Relaxed structures: amorphous Sb25Ge15Se60

A learned potential made each cell by melting and quenching, and DFT then relaxed it at 0 K.

A cell of the glass, with its volume free (Ge15Sb24Se59), relaxed in r2SCAN+rVV10:
98
Lattice="14.3146 0 0 0 14.3146 0 0 0 14.3146" pbc="T T T"
Se 3.883 3.789 0.011
Se 0.774 0.865 0.113
Ge 12.943 1.847 0.259
Se 7.655 2.494 0.75
Se 7.328 9.76 0.844
Ge 8.934 8.025 1.035
Ge 2.63 11.435 1.047
Se 0.347 10.824 1.41
Se 0.415 5.146 1.542
Ge 2.204 7.84 1.52
Se 4.013 9.603 1.525
Se 11.772 12.617 1.483
Se 10.748 9.252 2.04
Sb 5.486 1.662 2.117
Ge 13.514 7.247 2.142
Sb 9.388 13.507 2.142
Sb 10.648 4.186 2.361
Se 12.265 2.121 2.51
Se 3.866 6.192 2.491
Ge 8.745 10.808 2.522
Se 3.261 13.186 2.52
Se 8.357 6.517 2.777
Ge 2.01 4.842 3.251
Sb 5.504 12.088 3.389
Se 2.326 2.484 3.473
Se 6.874 0.035 3.682
Se 5.806 3.594 3.797
Se 11.988 5.942 3.846
Sb 6.037 8.244 3.796
Ge 12.243 12.691 3.825
Se 0.832 7.948 3.967
Sb 0.79 10.534 3.963
Se 14.254 13.985 3.972
Ge 10.121 7.863 4.177
Se 9.544 3.187 4.523
Se 7.977 10.018 4.642
Se 12.574 10.47 4.667
Se 10.169 13.403 4.913
Se 4.121 9.228 5.426
Se 1.361 5.231 5.523
Se 6.548 6.463 5.612
Se 4.072 0.422 5.788
Ge 2.277 3.035 5.814
Sb 6.124 2.153 5.977
Sb 9.658 5.338 6.031
Ge 4.501 12.114 6.011
Sb 1.207 13.533 6.162
Sb 11.566 0.97 6.297
Se 12.789 7.689 6.838
Se 0.763 1.646 7.085
Sb 4.599 7.333 7.12
Se 6.727 12.162 7.056
Se 4.237 3.602 7.192
Se 11.656 4.35 7.54
Se 12.709 13.253 7.505
Sb 13.701 9.951 7.813
Se 9.551 1.087 7.945
Se 8.019 4.618 7.948
Sb 3.571 0.946 8.466
Ge 9.841 3.302 8.737
Se 6.134 8.777 8.741
Se 3.286 12.636 8.919
Se 0.486 4.743 8.975
Se 6.1 0.974 9.206
Sb 12.904 6.508 9.153
Sb 5.858 12.664 9.425
Se 0.766 8.416 9.523
Se 12.879 1.847 9.823
Se 12.092 10.416 9.773
Se 9.248 8.55 10.108
Sb 12.214 13.531 10.074
Se 3.827 6.058 10.192
Sb 7.066 7.075 10.498
Se 0.428 13.203 10.632
Se 8.728 13.301 10.681
Se 2.435 2.524 10.982
Se 9.804 3.716 11.072
Sb 3.713 8.513 11.131
Sb 1.694 5.075 11.3
Se 6.284 3.677 11.614
Ge 11.738 2.492 11.732
Sb 14.139 9.59 11.677
Ge 10.485 8.421 12.147
Sb 8.186 11.28 12.175
Ge 4.343 2.494 12.356
Sb 7.616 0.785 12.546
Se 12.691 7.581 12.498
Se 5.856 8.096 12.605
Se 5.036 0.287 12.834
Se 1.854 8.011 12.887
Se 10.573 10.612 13.051
Se 2.558 12.078 13.083
Se 11.336 0.63 13.216
Sb 0.1 12.937 13.198
Se 12.849 3.891 13.314
Se 9.394 6.696 13.469
Sb 6.337 4.628 14.063
Se 7.669 12.964 14.169

A cell of the glass, with its volume free (Ge15Sb26Se61), relaxed in r2SCAN+rVV10:
102
Lattice="14.6379 0 0 0 14.6379 0 0 0 14.6379" pbc="T T T"
Se 12.43 3.199 0.076
Se 4.569 5.876 0.18
Se 7.205 8.434 0.176
Sb 0.384 8.485 0.227
Se 10.086 10.528 0.646
Se 5.4 2.384 0.657
Se 10.589 6.538 0.653
Ge 14.22 2.004 1.05
Sb 9.252 3.191 1.044
Sb 11.766 12.463 1.227
Sb 12.886 5.477 1.312
Sb 4.73 8.302 1.27
Se 1.275 3.536 1.484
Sb 7.409 0.983 1.56
Se 1.906 7.197 2.006
Se 6.529 11.834 2.017
Se 13.261 8.906 2.111
Se 7.833 4.974 2.385
Se 2.914 11.123 2.481
Ge 1.115 13.553 2.501
Sb 5.491 3.821 2.755
Se 9.995 13.426 2.895
Se 13.894 0.956 3.206
Se 10.647 2.818 3.17
Ge 8.41 11.719 3.513
Se 9.367 9.541 3.601
Se 2.923 0.138 3.763
Sb 0.347 7.997 3.917
Se 6.8 1.837 4.017
Sb 1.072 2.699 4.103
Sb 4.931 11.849 4.087
Ge 1.448 10.484 4.277
Se 5.713 9.382 4.422
Se 14.611 12.347 4.408
Ge 8.741 3.625 4.529
Se 13.754 4.389 4.995
Se 3.13 6.894 5.262
Se 7.484 6.647 5.424
Se 7.776 12.474 5.625
Se 10.235 0.843 6.094
Se 4.08 3.616 6.098
Se 11.082 7.979 6.089
Sb 8.663 8.937 6.051
Sb 10.607 12.878 6.135
Ge 4.224 8.831 6.157
Sb 2.272 14.034 6.182
Se 2.642 10.597 6.426
Se 4.867 0.025 6.739
Se 0.867 1.522 6.731
Ge 0.178 5.057 6.986
Ge 2.631 5.248 6.98
Se 14.312 7.376 7.303
Se 13.182 13.244 7.404
Se 10.615 4.399 7.648
Se 7.281 2.868 7.732
Sb 6.585 6.273 7.79
Sb 13.042 1.285 8.021
Sb 8.649 0.486 8.158
Sb 4.798 2.165 8.2
Se 5.375 8.641 8.174
Sb 11.028 6.851 8.418
Se 9.767 12.474 8.549
Se 14.045 3.999 8.992
Sb 1.625 8.105 8.972
Sb 4.798 12.284 8.988
Se 2.963 5.822 9.244
Se 8.537 7.327 9.181
Se 11.814 9.893 9.513
Se 3.037 14.061 9.634
Ge 1.411 2.634 9.731
Sb 12.313 12.463 9.75
Sb 9.495 3.85 9.941
Se 10.418 1.367 9.957
Se 0.363 11.408 9.978
Se 14.445 0.608 10.165
Se 6.729 13.433 10.329
Se 3.685 10.649 10.753
Ge 13.74 9.692 10.885
Se 0.204 7.614 11.083
Se 5.547 7.475 11.451
Se 11.419 4.787 11.61
Se 4.718 2.209 11.664
Se 9.425 11.656 11.718
Se 9.578 8.2 12.031
Sb 2.336 13.295 12.014
Ge 5.829 0.18 12.055
Se 1.114 3.349 12.153
Ge 13.544 2.023 12.255
Sb 5.61 9.925 12.388
Se 7.956 0.8 12.912
Se 7.922 4.877 13.026
Ge 10.021 6.073 13.036
Ge 10.642 10.076 13.012
Se 13.014 10.304 13.12
Sb 2.634 1.407 13.183
Ge 6.402 6.647 13.495
Se 4.594 13.382 13.476
Se 14.093 6.31 13.835
Sb 8.686 13.05 13.834
Se 14.473 0.337 14.029
Se 3.598 9.662 13.989
Se 11.012 14.166 14.061

A cell of the glass, with its volume free (Ge15Sb24Se59), relaxed in r2SCAN+rVV10:
98
Lattice="14.3491 0 0 0 14.3491 0 0 0 14.3491" pbc="T T T"
Sb 13.801 6.288 0.061
Se 12.348 11.603 0.314
Ge 3.085 5.392 0.536
Ge 10.2 7.845 0.516
Se 3.777 1.364 0.647
Se 12.048 4.476 0.606
Se 8.704 9.738 0.676
Ge 7.196 7.91 1.022
Se 1.103 13.61 1.134
Se 5.265 4.806 1.344
Se 2.596 7.595 1.283
Se 10.24 0.402 1.734
Se 1.377 4.183 1.684
Sb 10.399 12.191 2.162
Se 4.037 10.982 2.398
Sb 5.531 13.27 2.37
Se 6.818 1.724 2.498
Ge 11.186 5.205 2.677
Sb 0.671 6.565 2.719
Se 10.855 7.571 2.762
Sb 4.459 2.81 2.853
Se 9.326 3.827 3.055
Se 6.438 7.539 3.235
Se 13.576 1.574 3.374
Se 12.641 12.197 3.596
Se 7.625 12.528 3.769
Se 1.233 9.22 4.463
Se 12.64 5.119 4.557
Sb 7.573 9.523 4.588
Se 4.405 14.197 4.578
Sb 11.687 0.695 4.843
Ge 8.47 5.339 4.829
Sb 3.328 11.116 4.829
Se 2.908 5.775 5.023
Sb 0.933 2.511 5.111
Se 6.292 4.044 5.171
Ge 11.642 3.252 5.732
Se 12.113 8.786 5.666
Ge 12.156 11.18 5.68
Se 5.407 9.968 5.983
Se 8.319 0.979 6.06
Ge 1.803 7.623 6.081
Sb 6.449 13.502 6.141
Se 1.341 0.228 6.222
Sb 5.146 6.103 6.297
Se 10.042 11.554 6.709
Se 8.222 8.127 6.866
Se 9.832 4.153 7.012
Se 13.943 11.806 7.044
Se 13.678 3.054 7.131
Ge 10.278 9.185 7.205
Sb 13.364 0.11 7.343
Se 0.002 6.547 7.354
Sb 7.376 2.487 7.942
Se 2.99 8.467 7.901
Se 5.237 0.871 8.103
Ge 13.573 9.006 8.169
Se 4.447 4.769 8.423
Se 3.785 11.994 8.553
Se 7.375 11.694 8.74
Se 11.312 8.554 9.237
Sb 11.675 4.744 9.298
Sb 1.663 6.608 9.454
Sb 6.503 5.871 9.608
Se 1.772 2.611 9.714
Sb 1.569 12.768 9.887
Sb 5.53 13.244 9.946
Se 8.736 1.446 10.014
Se 12.045 2.255 10.173
Se 4.928 7.816 10.383
Se 0.272 8.518 10.692
Ge 8.197 10.944 10.826
Ge 14.15 3.047 10.919
Se 9.72 5.361 10.894
Se 13.725 5.383 11.029
Se 10.11 12.307 11.117
Se 8.56 8.613 11.237
Sb 2.223 10.24 11.154
Ge 8.556 3.353 11.396
Se 6.302 4.163 11.59
Se 13.421 13.438 11.619
Se 2.964 13.693 11.852
Ge 6.304 8.789 12.017
Sb 12.271 11.121 12.035
Sb 2.876 2.441 12.164
Se 6.247 11.159 12.254
Se 2.927 5.142 12.544
Se 0.409 2.284 13.104
Se 12.009 8.05 13.406
Se 1.108 10.58 13.437
Sb 9.604 0.276 13.505
Se 9.297 2.863 13.624
Se 7.092 13.981 13.636
Se 5.267 8.1 14.039
Ge 2.73 12.309 14.125
Sb 13.354 14.142 14.177
Sb 6.264 2.071 14.298
Se 8.531 6.234 14.332

A cell of the glass, with its volume free (Ge15Sb26Se61), relaxed in r2SCAN+rVV10:
102
Lattice="14.5046 0 0 0 14.5046 0 0 0 14.5046" pbc="T T T"
Ge 14.2 10.634 0.011
Se 6.471 11.079 0.083
Se 3.267 2.262 0.588
Sb 11.298 1.932 0.843
Sb 14.268 6.467 0.93
Se 14.197 12.764 0.955
Se 13.64 3.649 1.051
Se 1.033 9.054 1.162
Sb 4.086 10.732 1.15
Se 11.484 6.756 1.394
Se 6.061 4.622 1.52
Se 6.95 0.567 1.789
Ge 11.49 9.125 1.855
Se 9.468 3.362 2.004
Se 4.639 8.305 2.093
Se 9.398 9.945 2.647
Se 0.468 0.687 3.035
Sb 5.007 1.691 2.998
Sb 0.828 3.314 3.031
Sb 10.381 13.068 3.065
Sb 13.195 12.318 3.32
Se 3.576 13.965 3.439
Se 13.03 9.737 3.53
Se 6.528 11.563 3.465
Sb 11.948 5.166 3.594
Se 14.422 6.268 3.556
Se 11.143 1.033 3.921
Sb 2.892 8.068 4.01
Sb 6.816 9.071 4.323
Se 3.449 5.537 4.398
Se 7.258 5.913 4.58
Ge 13.384 1.002 4.742
Ge 5.393 13.186 4.719
Se 1.646 11.205 4.83
Se 6.801 0.62 4.885
Se 13.888 3.3 5.25
Sb 10.344 9.87 5.26
Se 10.908 6.705 5.371
Se 10.037 12.461 5.538
Ge 5.254 6.193 5.788
Se 4.713 8.591 5.996
Se 8.959 3.364 6.231
Sb 1.802 13.403 6.347
Se 13.617 13.852 6.431
Se 3.16 2.16 6.583
Sb 5.8 2.841 6.631
Ge 8.792 5.874 6.596
Se 8.065 9.396 6.573
Ge 0.776 10.193 6.811
Se 4.881 12.532 6.936
Se 1.468 7.962 7.144
Se 12.934 10.019 7.17
Sb 7.114 13.826 7.596
Se 5.325 5.207 7.906
Sb 13.433 7.464 7.892
Se 12.163 4.002 8.029
Se 9.998 0.564 8.273
Ge 10.078 2.943 8.259
Se 1.614 11.728 8.402
Se 6.266 1.516 8.839
Se 0.274 1.561 8.826
Se 10.293 7.82 9.039
Se 9.8 11.63 8.969
Sb 2.783 2.38 9.08
Se 0.754 5.023 9.052
Ge 11.775 13.488 9.124
Sb 7.165 11.629 9.538
Se 3.179 14.297 9.947
Se 8.916 4.093 10.031
Ge 13.565 3.479 10.051
Se 6.941 7.102 10.094
Sb 14.469 8.779 10.284
Ge 10.477 9.795 10.375
Se 3.271 7.084 10.537
Sb 10.895 5.715 10.636
Sb 0.627 14.125 10.66
Se 12.638 10.463 11.052
Se 4.349 10.638 11.262
Se 6.951 13.433 11.405
Se 12.068 14.219 11.496
Sb 1.603 5.394 11.616
Ge 5.252 6.477 11.666
Sb 9.999 1.229 11.758
Ge 7.95 7.933 12.072
Se 8.8 10.142 12.077
Se 5.137 4.135 12.22
Se 14.088 6.979 12.169
Sb 3.516 1.081 12.548
Se 1.027 11.133 12.609
Se 0.928 1.221 12.679
Ge 5.457 12.113 12.705
Se 9.856 6.735 12.793
Se 11.04 3.252 13.047
Sb 2.957 9.42 13.249
Se 6.073 7.714 13.537
Sb 7.05 1.364 13.875
Se 3.997 13.488 13.98
Se 9.346 0.095 14.071
Se 11.925 9.915 14.174
Sb 8.109 4.083 14.382
Ge 4.255 4.35 14.502
Se 2.678 6.075 14.479

A cell of the glass, with its volume free (Ge15Sb24Se59), relaxed in r2SCAN+rVV10:
98
Lattice="14.2857 0 0 0 14.2857 0 0 0 14.2857" pbc="T T T"
Se 2.519 5.541 0.247
Se 7.014 11.382 0.334
Se 3.739 1.681 0.483
Se 8.02 0.945 0.778
Se 13.982 0.28 1.014
Se 10.803 2.66 1.23
Se 3.897 9.104 1.327
Ge 12.269 4.531 1.399
Se 0.039 7.92 1.415
Se 11.323 9.991 1.531
Sb 4.397 13.645 1.518
Sb 4.41 6.589 1.756
Ge 6.063 9.902 1.939
Se 10.767 6.268 2.025
Se 7.499 8.011 2.01
Ge 1.124 5.93 2.127
Se 10.32 13.279 2.245
Ge 12.246 8.077 2.497
Sb 12.073 0.865 2.682
Se 14.094 4.082 2.854
Se 1.021 11.395 3.198
Sb 2.014 13.836 3.301
Se 5.68 0.662 3.392
Se 7.566 4.774 3.417
Ge 11.586 11.449 3.506
Se 2.66 6.594 3.782
Se 5.306 11.204 3.77
Sb 7.147 13.04 4.233
Sb 8.292 7.137 4.416
Se 3.077 2.851 4.481
Se 9.535 10.317 4.646
Se 12.874 8.197 4.804
Se 9.094 1.505 4.905
Ge 8.422 3.755 5.364
Sb 4.836 4.884 5.382
Se 3.141 13.116 5.577
Se 0.011 0.778 5.819
Sb 12.292 2.811 5.812
Sb 1.418 11.197 5.754
Se 6.207 7.485 5.913
Se 3.313 9.322 5.884
Ge 11.095 9.249 5.981
Ge 1.592 2.505 6.224
Se 10.295 4.917 6.163
Se 6.213 13.977 6.618
Se 0.004 4.289 6.714
Se 6.638 3.603 6.941
Se 9.71 12.891 7.017
Se 6.826 10.525 7.237
Sb 8.497 0.901 7.367
Se 3.324 5.426 7.492
Se 12.458 10.567 7.493
Ge 2.819 7.772 7.581
Se 10.037 7.926 7.704
Sb 12.059 13.634 7.847
Se 11.364 1.929 8.151
Se 2.863 1.973 8.164
Se 0.53 7.446 8.206
Sb 6.874 8.392 8.636
Sb 6.434 12.474 8.902
Sb 1.057 0.266 8.953
Se 3.868 12.168 8.988
Ge 10.995 9.627 9.163
Sb 9.371 5.063 9.45
Se 4.169 8.578 9.446
Sb 13.899 2.854 9.511
Se 11.942 5.183 9.924
Se 0.758 11.073 9.993
Ge 0.166 8.777 10.107
Sb 9.478 11.621 10.205
Se 5.997 4.819 10.288
Se 11.658 13.076 10.355
Se 12.234 8.558 10.882
Se 6.723 10.189 10.908
Sb 3.895 6.346 10.952
Se 1.426 4.072 11.097
Ge 3.682 12.903 11.243
Se 9.01 6.953 11.347
Se 1.856 0.115 11.459
Se 9.063 1.396 11.586
Se 12.669 1.86 11.718
Sb 10.656 3.908 11.825
Se 5.75 13.845 11.944
Ge 7.084 5.813 12.142
Se 1.355 8.141 12.077
Ge 1.28 10.574 12.303
Sb 4.813 1.922 12.417
Se 10.216 10.778 12.568
Se 5.361 7.267 12.943
Se 3.481 11.226 12.895
Sb 7.996 9.509 13.08
Ge 7.397 2.214 13.177
Sb 0.299 3.084 13.18
Sb 12.968 13.409 13.197
Sb 9.643 13.781 13.525
Se 13.165 5.238 13.598
Se 7.828 4.455 13.936
Se 13.854 10.967 13.857

A cell of the glass, with its volume free (Ge15Sb26Se61), relaxed in r2SCAN+rVV10:
102
Lattice="14.6535 0 0 0 14.6535 0 0 0 14.6535" pbc="T T T"
Sb 7.163 1.993 0.181
Se 0.203 1.829 0.468
Sb 2.537 3.826 0.656
Se 10.391 3.952 0.763
Se 12.284 11.594 0.982
Se 4.836 5.334 1.07
Ge 7.237 9.708 1.052
Ge 4.111 12.224 1.098
Sb 12.936 4.681 1.545
Se 12.021 7.088 1.648
Se 1.159 5.84 1.84
Sb 4.023 7.865 1.754
Ge 7.611 13.666 1.799
Se 3.225 14.233 1.816
Se 2.561 10.646 1.926
Se 6.171 11.734 2.373
Se 6.677 1.046 2.592
Ge 14.2 1.086 2.604
Se 9.606 9.587 2.558
Se 11.861 1.576 2.887
Se 3.261 2.64 2.872
Se 14.225 13.424 2.916
Se 9.577 13.628 3.086
Sb 11.115 11.54 3.304
Se 6.161 7.915 3.351
Sb 5.034 4.381 3.521
Sb 2.083 12.655 3.709
Se 0.378 2.393 4.433
Ge 12.708 2.372 4.949
Se 3.3 5.756 4.877
Se 14.591 10.691 4.937
Sb 1.157 8.403 5.063
Se 11.82 4.549 5.188
Ge 4.775 7.586 5.273
Sb 4.409 14.166 5.331
Sb 9.434 7.974 5.379
Se 12.078 8.113 5.386
Se 6.931 13.683 5.415
Se 3.465 9.558 5.597
Se 8.925 2.589 5.731
Se 8.946 10.375 6.266
Se 12.252 0.763 6.631
Se 0.634 13.775 6.693
Ge 7.552 0.886 6.761
Se 6.238 7.067 7.028
Ge 14.637 11.495 7.249
Ge 12.541 4.965 7.443
Ge 10.382 1.942 7.47
Se 0.734 7.849 7.542
Se 4.224 12.773 7.534
Se 5.589 1.94 7.585
Se 0.192 4.247 7.558
Se 9.6 6.824 7.771
Sb 12.148 7.612 7.913
Sb 6.318 9.549 7.924
Se 2.466 1.672 8.323
Se 12.579 11.489 8.285
Ge 2.349 13.872 8.332
Se 9.057 0.318 8.579
Sb 1.847 10.082 8.652
Sb 9 9.564 8.865
Sb 14.478 2.084 8.972
Se 11.287 3.565 8.989
Se 3.432 5.031 9.565
Se 7.804 11.856 9.801
Se 7.329 5.141 9.975
Sb 6.265 2.02 10.112
Se 4.927 8.946 10.126
Se 1.845 12.832 10.364
Sb 1.069 5.589 10.514
Sb 3.535 2.676 10.63
Se 0.164 9.4 10.61
Se 5.131 14.311 10.735
Sb 13.846 12.077 10.954
Se 0.296 3.214 11.27
Se 13.119 0.162 11.637
Sb 6.132 6.797 11.721
Se 8.214 8.395 11.731
Sb 6.63 10.494 11.652
Ge 8.764 4.643 11.811
Se 9.22 2.323 11.979
Se 10.778 5.877 12.057
Se 11.3 11.331 12.054
Sb 10.658 13.882 12.122
Sb 3.512 14.643 12.749
Se 2.376 6.25 12.779
Sb 1.694 9.81 12.797
Ge 11.346 2.68 13.281
Se 0.565 12.077 13.369
Se 4.539 12.323 13.457
Se 4.77 2.181 13.718
Se 13.627 4.94 13.669
Se 7.408 5.229 13.652
Se 8.412 11.223 14.077
Se 7.648 14.196 14.127
Ge 13.584 14.31 14.179
Ge 0.545 6.56 14.286
Se 14.498 8.802 14.317
Se 5.043 8.948 14.339
Se 11.081 0.359 14.49
Sb 10.667 9.966 14.473
Sb 10.024 6.454 14.597
